Relaxed crystal structures

YbCu2 (Fd-3m), relaxed in r2SCAN:
{"group": "Fd-3m", "origin": 2, "cell": {"a": 7.343}, "sites": [["Yb", "8a", 0.125, 0.125, 0.125], ["Cu", "16d", 0.5, 0.5, 0.5]]}
